Relaxed structures from a DFT study of an N vacancy near the interface of pseudomorphic Al0.25Ga0.75N on GaN(0001)

They can include metastable forms and reference structures, such as a clean host or a free molecule. Learned potentials proposed many of the starting structures, and made any amorphous part.

A periodic cell (Al40Ga280N319, charge -1), relaxed in HSE06:
639
Lattice="12.7344 11.0283 0 -12.7344 11.0283 0 0 0 25.7721" pbc="T T T"
N 0 1.831 0.713
N -4.777 4.581 0.716
N -1.587 4.583 0.715
N 1.593 4.588 0.709
N 4.786 4.582 0.681
N -6.368 7.333 0.677
N -3.182 7.339 0.719
N 0.001 7.344 0.669
N 3.184 7.347 0.708
N 6.366 7.349 0.66
N -11.141 10.098 0.718
N -7.962 10.084 0.737
N -4.775 10.084 0.737
N -1.595 10.098 0.718
N 1.593 10.1 0.713
N 4.772 10.102 0.711
N 7.96 10.102 0.711
N 11.139 10.1 0.713
N -9.558 12.861 0.681
N -6.368 12.864 0.72
N -3.178 12.861 0.681
N -0.002 12.859 0.713
N 3.181 12.857 0.668
N 6.366 12.859 0.713
N 9.551 12.857 0.668
N -4.788 15.611 0.681
N -1.595 15.616 0.709
N 1.585 15.611 0.715
N 4.774 15.609 0.716
N -3.187 18.375 0.708
N -0.003 18.372 0.669
N 3.18 18.367 0.719
Ga -3.181 3.661 1.336
Ga 0.005 3.667 1.345
Ga 3.19 3.666 1.324
Ga -4.779 6.423 1.339
Ga -1.584 6.425 1.336
Ga 1.589 6.428 1.331
Ga 4.782 6.422 1.317
Ga -0.001 9.176 1.335
Ga 3.183 9.182 1.344
Ga 6.366 9.178 1.331
Ga 9.549 9.182 1.344
Ga -11.139 11.941 1.338
Ga -7.965 11.939 1.326
Ga -4.771 11.939 1.326
Ga -1.598 11.941 1.338
Ga 1.593 11.942 1.334
Ga 4.768 11.943 1.334
Ga 7.964 11.943 1.334
Ga 11.139 11.942 1.334
Ga -6.368 14.695 1.341
Ga -3.193 14.694 1.324
Ga -0.008 14.695 1.345
Ga 3.179 14.689 1.336
Ga 6.366 14.695 1.349
Ga -4.784 17.45 1.317
Ga -1.591 17.456 1.331
Ga 1.582 17.453 1.336
Ga 4.777 17.451 1.339
Ga -0.001 20.205 1.335
Ga -9.555 9.176 1.357
Ga -6.368 9.165 1.35
Ga -3.182 9.176 1.357
N -3.183 3.667 3.295
N 0.001 3.67 3.3
N 3.186 3.671 3.287
N -4.777 6.426 3.299
N -1.589 6.427 3.296
N 1.59 6.429 3.29
N 4.777 6.427 3.281
N -9.555 9.181 3.31
N -6.368 9.176 3.307
N -3.182 9.181 3.31
N 0 9.182 3.294
N 3.183 9.185 3.299
N 6.366 9.183 3.29
N 9.549 9.185 3.299
N -11.143 11.941 3.297
N -7.962 11.94 3.292
N -4.774 11.94 3.292
N -1.594 11.941 3.297
N 1.592 11.943 3.293
N 4.772 11.943 3.293
N 7.96 11.943 3.293
N 11.14 11.943 3.293
N -6.368 14.7 3.297
N -3.188 14.699 3.287
N -0.004 14.698 3.3
N 3.181 14.696 3.295
N 6.366 14.698 3.304
N -4.779 17.455 3.281
N -1.592 17.457 3.29
N 1.587 17.455 3.296
N 4.775 17.454 3.299
N -0.002 20.21 3.294
Ga 0 1.831 3.929
Ga -4.775 4.588 3.932
Ga -1.591 4.589 3.929
Ga 1.595 4.59 3.925
Ga 4.775 4.591 3.925
Ga -6.368 7.342 3.939
Ga -3.183 7.343 3.933
Ga 0 7.346 3.932
Ga 3.185 7.345 3.922
Ga 6.366 7.345 3.922
Ga -11.146 10.103 3.932
Ga -7.96 10.103 3.93
Ga -4.776 10.103 3.93
Ga -1.591 10.103 3.932
Ga 1.59 10.104 3.928
Ga 4.775 10.104 3.926
Ga 7.957 10.104 3.926
Ga 11.142 10.104 3.928
Ga -9.55 12.862 3.926
Ga -6.368 12.858 3.922
Ga -3.187 12.862 3.926
Ga -0.002 12.86 3.929
Ga 3.181 12.86 3.933
Ga 6.366 12.859 3.93
Ga 9.551 12.86 3.933
Ga -4.777 15.619 3.925
Ga -1.597 15.618 3.925
Ga 1.589 15.617 3.929
Ga 4.772 15.616 3.932
Ga -3.187 18.373 3.922
Ga -0.003 18.375 3.932
Ga 3.181 18.371 3.933
N -0.001 1.835 5.887
N -4.776 4.591 5.89
N -1.593 4.592 5.888
N 1.591 4.593 5.884
N 4.774 4.594 5.883
N -6.368 7.346 5.894
N -3.184 7.347 5.891
N -0.001 7.349 5.888
N 3.183 7.35 5.881
N 6.366 7.35 5.88
N -11.145 10.106 5.889
N -7.961 10.106 5.889
N -4.776 10.106 5.889
N -1.592 10.106 5.889
N 1.59 10.107 5.886
N 4.774 10.107 5.884
N 7.958 10.107 5.884
N 11.142 10.107 5.886
N -9.552 12.864 5.885
N -6.368 12.863 5.882
N -3.185 12.864 5.885
N -0.001 12.863 5.887
N 3.182 12.863 5.889
N 6.366 12.863 5.888
N 9.55 12.863 5.889
N -4.776 15.622 5.883
N -1.594 15.621 5.884
N 1.59 15.62 5.888
N 4.774 15.619 5.89
N -3.185 18.378 5.881
N -0.001 18.378 5.888
N 3.182 18.375 5.891
Ga -3.184 3.674 6.524
Ga 0 3.674 6.522
Ga 3.183 3.674 6.519
Ga -4.776 6.429 6.527
Ga -1.592 6.43 6.524
Ga 1.592 6.431 6.519
Ga 4.774 6.431 6.517
Ga -9.552 9.187 6.524
Ga -6.368 9.188 6.523
Ga -3.185 9.187 6.524
Ga -0.001 9.188 6.523
Ga 3.182 9.188 6.519
Ga 6.366 9.188 6.518
Ga 9.55 9.188 6.519
Ga -11.143 11.945 6.521
Ga -7.96 11.945 6.519
Ga -4.777 11.945 6.519
Ga -1.593 11.945 6.521
Ga 1.59 11.945 6.523
Ga 4.774 11.945 6.523
Ga 7.958 11.945 6.523
Ga 11.142 11.945 6.523
Ga -6.368 14.702 6.517
Ga -3.185 14.702 6.519
Ga -0.002 14.702 6.522
Ga 3.181 14.702 6.524
Ga 6.366 14.701 6.525
Ga -4.777 17.459 6.517
Ga -1.594 17.459 6.519
Ga 1.59 17.458 6.524
Ga 4.773 17.457 6.527
Ga -0.001 20.216 6.523
N -3.184 3.677 8.48
N -0.001 3.677 8.48
N 3.182 3.677 8.474
N -4.776 6.433 8.483
N -1.593 6.433 8.48
N 1.59 6.434 8.475
N 4.773 6.435 8.473
N -9.552 9.19 8.482
N -6.368 9.19 8.479
N -3.185 9.19 8.482
N -0.002 9.191 8.479
N 3.182 9.192 8.478
N 6.366 9.193 8.474
N 9.55 9.192 8.478
N -11.144 11.947 8.477
N -7.96 11.947 8.475
N -4.777 11.947 8.475
N -1.593 11.947 8.477
N 1.59 11.948 8.479
N 4.774 11.949 8.479
N 7.958 11.949 8.479
N 11.142 11.948 8.479
N -6.368 14.706 8.475
N -3.184 14.705 8.474
N -0.001 14.705 8.48
N 3.182 14.705 8.48
N 6.366 14.705 8.483
N -4.776 17.464 8.473
N -1.593 17.462 8.475
N 1.591 17.461 8.48
N 4.774 17.461 8.483
N -0.001 20.219 8.479
Ga 0 1.838 9.117
Ga -4.775 4.596 9.119
Ga -1.593 4.596 9.118
Ga 1.591 4.597 9.113
Ga 4.773 4.597 9.11
Ga -6.368 7.353 9.117
Ga -3.185 7.352 9.119
Ga -0.001 7.353 9.114
Ga 3.181 7.353 9.112
Ga 6.366 7.355 9.107
Ga -11.144 10.111 9.117
Ga -7.959 10.111 9.116
Ga -4.778 10.111 9.116
Ga -1.593 10.111 9.117
Ga 1.588 10.111 9.116
Ga 4.775 10.111 9.114
Ga 7.957 10.111 9.114
Ga 11.143 10.111 9.116
Ga -9.552 12.867 9.11
Ga -6.368 12.866 9.111
Ga -3.185 12.867 9.11
Ga -0.003 12.866 9.117
Ga 3.181 12.867 9.115
Ga 6.366 12.866 9.117
Ga 9.551 12.867 9.115
Ga -4.775 15.626 9.11
Ga -1.594 15.625 9.113
Ga 1.591 15.625 9.118
Ga 4.773 15.624 9.119
Ga -3.184 18.381 9.112
Ga -0.001 18.381 9.114
Ga 3.182 18.38 9.119
N 0.001 1.839 11.073
N -4.774 4.6 11.076
N -1.595 4.6 11.075
N 1.591 4.601 11.069
N 4.77 4.603 11.065
N -6.368 7.356 11.07
N -3.185 7.354 11.076
N -0.003 7.357 11.068
N 3.179 7.356 11.067
N 6.366 7.36 11.058
N -11.144 10.115 11.074
N -7.957 10.114 11.072
N -4.78 10.114 11.072
N -1.592 10.115 11.074
N 1.586 10.116 11.073
N 4.775 10.116 11.07
N 7.957 10.116 11.07
N 11.146 10.116 11.073
N -9.552 12.869 11.061
N -6.368 12.868 11.066
N -3.185 12.869 11.061
N -0.003 12.868 11.073
N 3.181 12.87 11.069
N 6.366 12.867 11.074
N 9.551 12.87 11.069
N -4.772 15.631 11.065
N -1.593 15.63 11.069
N 1.593 15.628 11.075
N 4.772 15.628 11.076
N -3.182 18.384 11.067
N 0 18.385 11.068
N 3.183 18.382 11.076
Ga -3.184 3.678 11.715
Ga 0 3.68 11.702
Ga 3.18 3.676 11.705
Ga -4.779 6.439 11.716
Ga -1.592 6.438 11.715
Ga 1.588 6.439 11.711
Ga 4.775 6.443 11.701
Ga -9.55 9.196 11.705
Ga -6.368 9.194 11.717
Ga -3.187 9.196 11.705
Ga -0.004 9.193 11.714
Ga 3.18 9.196 11.699
Ga 6.366 9.194 11.708
Ga 9.552 9.196 11.699
Ga -11.139 11.953 11.714
Ga -7.962 11.953 11.709
Ga -4.775 11.953 11.709
Ga -1.598 11.953 11.714
Ga 1.59 11.953 11.715
Ga 4.771 11.953 11.713
Ga 7.961 11.953 11.713
Ga 11.142 11.953 11.715
Ga -6.368 14.71 11.691
Ga -3.183 14.704 11.705
Ga -0.002 14.708 11.702
Ga 3.182 14.706 11.715
Ga 6.366 14.708 11.704
Ga -4.778 17.471 11.701
Ga -1.59 17.467 11.711
Ga 1.589 17.467 11.715
Ga 4.776 17.467 11.716
Ga 0.001 20.221 11.714
N -0.001 3.682 13.649
N 3.179 9.201 13.645
N 9.553 9.201 13.645
N -6.368 14.718 13.634
N -0.002 14.71 13.649
N -3.184 3.648 13.674
N 3.177 3.645 13.66
N -4.807 6.456 13.674
N -1.564 6.457 13.674
N 1.558 6.458 13.669
N 4.802 6.468 13.656
N -9.548 9.198 13.652
N -6.368 9.164 13.675
N -3.188 9.198 13.652
N -0.005 9.163 13.674
N 6.366 9.168 13.666
N -11.109 11.971 13.674
N -7.989 11.972 13.664
N -4.747 11.972 13.664
N -1.628 11.971 13.674
N 1.616 11.973 13.674
N 4.742 11.973 13.673
N 7.99 11.973 13.673
N 11.116 11.973 13.674
N -3.18 14.673 13.66
N 3.181 14.676 13.674
N 6.366 14.711 13.651
N -4.804 17.496 13.656
N -1.561 17.486 13.669
N 1.562 17.485 13.674
N 4.805 17.485 13.674
N 0.003 20.191 13.674
Ga 0.006 1.846 14.297
Ga -4.778 4.601 14.293
Ga -1.59 4.6 14.294
Ga 1.591 4.6 14.29
Ga 4.767 4.609 14.264
Al -6.368 7.361 14.28
Ga -3.186 7.363 14.295
Al -0.003 7.359 14.278
Ga 3.18 7.365 14.286
Al 6.366 7.363 14.265
Ga -11.138 10.117 14.297
Ga -7.959 10.122 14.301
Ga -4.778 10.122 14.301
Ga -1.599 10.117 14.297
Ga 1.588 10.117 14.292
Ga 4.77 10.116 14.288
Ga 7.961 10.117 14.288
Ga 11.144 10.117 14.292
Al -9.545 12.873 14.281
Ga -6.368 12.878 14.281
Al -3.192 12.873 14.281
Ga -0.009 12.874 14.297
Al 3.178 12.873 14.279
Ga 6.366 12.874 14.292
Al 9.554 12.873 14.279
Ga -4.769 15.638 14.264
Ga -1.593 15.629 14.29
Ga 1.587 15.629 14.294
Ga 4.775 15.629 14.293
Ga -3.182 18.393 14.286
Al 0 18.388 14.278
Ga 3.184 18.391 14.295
N -4.806 4.582 16.248
N -1.56 4.584 16.249
N 1.561 4.586 16.244
N 4.783 4.607 16.203
N -6.368 7.358 16.172
N -3.187 7.397 16.249
N -0.004 7.361 16.172
N 3.175 7.404 16.238
N 6.366 7.369 16.157
N 1.613 10.103 16.247
N 4.741 10.102 16.243
N 7.991 10.103 16.243
N 11.119 10.103 16.247
N -9.537 12.874 16.174
N -6.368 12.932 16.222
N -3.2 12.874 16.174
N 3.175 12.873 16.173
N 6.366 12.907 16.247
N 9.557 12.873 16.173
N -4.785 15.635 16.203
N -1.564 15.615 16.244
N 1.557 15.612 16.249
N 4.803 15.611 16.248
N -3.178 18.433 16.238
N 0.002 18.389 16.172
N 3.185 18.425 16.249
N 0.012 1.879 16.252
N -11.107 10.103 16.252
N -7.984 10.112 16.253
N -4.752 10.112 16.253
N -1.63 10.103 16.252
N -0.015 12.907 16.252
Ga 3.19 3.675 16.849
Ga 1.583 6.446 16.85
Ga 4.779 6.454 16.837
Al 3.176 9.203 16.844
Ga 6.366 9.194 16.845
Al 9.556 9.203 16.844
Ga -3.192 14.703 16.849
Al 6.366 14.711 16.849
Al -6.368 14.753 16.775
Ga -4.781 17.483 16.837
Ga -1.586 17.474 16.85
Ga -3.181 3.674 16.854
Al 0.005 3.683 16.85
Ga -4.785 6.444 16.855
Ga -1.588 6.446 16.854
Al -9.542 9.204 16.854
Ga -6.368 9.192 16.86
Al -3.195 9.204 16.854
Ga -0.01 9.191 16.855
Ga -11.113 11.964 16.868
Ga -7.938 11.98 16.887
Ga -4.799 11.98 16.887
Ga -1.624 11.964 16.868
Ga 1.585 11.961 16.855
Ga 4.763 11.96 16.851
Ga 7.969 11.96 16.851
Ga 11.147 11.961 16.855
Al -0.008 14.711 16.85
Ga 3.179 14.702 16.854
Ga 1.585 17.474 16.854
Ga 4.782 17.473 16.855
Ga 0.007 20.219 16.855
N -6.368 14.866 18.605
N 0.009 3.68 18.741
N -9.54 9.197 18.741
N -3.196 9.197 18.741
N 3.171 9.212 18.735
N 9.56 9.212 18.735
N -0.011 14.708 18.741
N 6.366 14.707 18.74
N -3.178 3.642 18.809
N 3.194 3.644 18.805
N -4.808 6.449 18.809
N -1.562 6.455 18.809
N 1.557 6.459 18.806
N 4.795 6.501 18.789
N -6.368 9.145 18.808
N -0.012 9.16 18.811
N 6.366 9.178 18.8
N -11.074 11.978 18.828
N -7.937 11.996 18.834
N -4.8 11.996 18.834
N -1.663 11.978 18.828
N 1.603 11.977 18.812
N 4.735 11.978 18.808
N 7.997 11.978 18.808
N 11.129 11.977 18.812
N -3.196 14.672 18.805
N 3.176 14.67 18.809
N -4.797 17.529 18.789
N -1.56 17.487 18.806
N 1.559 17.483 18.809
N 4.805 17.477 18.809
N 0.01 20.188 18.811
Ga 0.03 1.85 19.42
Ga -4.78 4.591 19.414
Ga -1.577 4.592 19.414
Ga 1.599 4.592 19.412
Ga 4.786 4.633 19.374
Al -6.368 7.35 19.415
Ga -3.189 7.367 19.416
Al -0.003 7.356 19.412
Ga 3.176 7.381 19.407
Al 6.366 7.375 19.396
Ga -11.118 10.111 19.419
Ga -7.948 10.129 19.423
Ga -4.789 10.129 19.423
Ga -1.619 10.111 19.419
Ga 1.584 10.116 19.413
Ga 4.762 10.116 19.409
Ga 7.97 10.117 19.409
Ga 11.148 10.116 19.413
Al -9.485 12.869 19.448
Al -3.252 12.869 19.448
Ga -0.032 12.878 19.42
Al 3.169 12.87 19.412
Ga 6.366 12.878 19.412
Al 9.563 12.87 19.412
Ga -1.602 15.62 19.412
Ga 1.574 15.621 19.414
Ga 4.777 15.619 19.414
Ga -4.788 15.661 19.374
Ga -3.178 18.409 19.407
Al 0.001 18.384 19.412
Ga 3.186 18.395 19.416
Ga -6.368 13.108 19.573
N 4.787 4.633 21.337
N -6.368 7.305 21.303
N 0.004 7.345 21.302
N 6.366 7.374 21.288
N -9.411 12.824 21.342
N -3.326 12.824 21.342
N 3.163 12.86 21.302
N 9.569 12.86 21.302
N -4.789 15.661 21.337
N -0.006 18.373 21.302
N 0.049 1.863 21.377
N -4.802 4.557 21.372
N -1.543 4.559 21.372
N 1.581 4.561 21.37
N -3.173 7.358 21.375
N 3.174 7.408 21.365
N -8.002 10.001 21.365
N -4.735 10 21.365
N -11.101 10.079 21.377
N -1.635 10.079 21.377
N 1.612 10.094 21.371
N 4.736 10.097 21.367
N 7.995 10.097 21.367
N 11.12 10.094 21.371
N -0.052 12.891 21.377
N 6.366 12.897 21.37
N -1.583 15.59 21.37
N 1.541 15.588 21.372
N 4.8 15.585 21.372
N -3.176 18.436 21.365
N 3.171 18.386 21.375
Al -6.368 14.712 21.783
Ga 3.224 3.641 21.962
Ga -3.173 3.659 21.973
Al 0.024 3.664 21.974
Ga -4.778 6.418 21.975
Ga -1.574 6.42 21.974
Ga 1.593 6.428 21.967
Ga 4.779 6.463 21.962
Ga -6.368 9.136 21.973
Al -9.554 9.16 21.98
Al -3.183 9.16 21.98
Ga -0.008 9.178 21.974
Al 3.174 9.199 21.972
Ga 6.366 9.193 21.966
Al 9.558 9.199 21.972
Ga -11.052 11.943 21.977
Ga -1.684 11.943 21.977
Ga 1.566 11.952 21.972
Ga 4.758 11.953 21.971
Ga 7.974 11.953 21.971
Ga 11.166 11.952 21.972
Ga -3.226 14.669 21.962
Al -0.026 14.692 21.974
Ga 3.17 14.687 21.973
Al 6.366 14.695 21.974
Ga 1.572 17.448 21.974
Ga 4.776 17.446 21.975
Ga -4.782 17.491 21.962
Ga -1.596 17.456 21.967
Ga 0.006 20.207 21.974
Ga -7.712 11.839 22.05
Ga -5.025 11.839 22.05
N -6.368 14.647 23.748
N -3.179 3.627 23.932
N 3.188 3.622 23.924
N 0.008 3.666 23.869
N -4.808 6.435 23.935
N -1.552 6.438 23.933
N 1.561 6.445 23.927
N 4.814 6.446 23.921
N -6.368 9.122 23.942
N -0.002 9.141 23.932
N 6.366 9.149 23.925
N -9.555 9.165 23.877
N -3.181 9.165 23.877
N 3.182 9.186 23.867
N 9.55 9.186 23.867
N -11.105 11.954 23.936
N -1.632 11.954 23.936
N 1.619 11.96 23.93
N 4.737 11.963 23.929
N 7.995 11.963 23.929
N 11.113 11.96 23.93
N -3.191 14.65 23.924
N -0.01 14.694 23.869
N 3.176 14.655 23.932
N 6.366 14.694 23.869
N -4.816 17.474 23.921
N -1.564 17.473 23.927
N 1.549 17.466 23.933
N 4.805 17.463 23.935
N -0.001 20.169 23.932
N -8.013 11.928 24.014
N -4.724 11.928 24.014
Ga 0.009 1.832 24.527
Ga -4.778 4.579 24.533
Ga -1.579 4.58 24.531
Ga 1.6 4.583 24.524
Ga 4.8 4.564 24.482
Al -6.368 7.331 24.546
Ga -3.18 7.338 24.535
Al 0.003 7.342 24.538
Ga 3.187 7.347 24.525
Al 6.366 7.347 24.531
Ga -11.134 10.095 24.533
Ga -1.602 10.095 24.533
Ga 1.592 10.099 24.529
Ga 4.769 10.102 24.528
Ga 7.963 10.102 24.528
Ga 11.14 10.099 24.529
Ga -6.368 12.838 24.526
Al -9.55 12.851 24.547
Al -3.187 12.851 24.547
Ga -0.011 12.86 24.527
Al 3.177 12.858 24.539
Ga 6.366 12.863 24.53
Al 9.555 12.858 24.539
Ga -4.802 15.593 24.482
Ga -1.602 15.611 24.524
Ga 1.577 15.608 24.531
Ga 4.775 15.607 24.533
Ga -3.189 18.376 24.525
Al -0.006 18.37 24.538
Ga 3.178 18.366 24.535
Ga -7.966 10.074 24.555
Ga -4.771 10.074 24.555
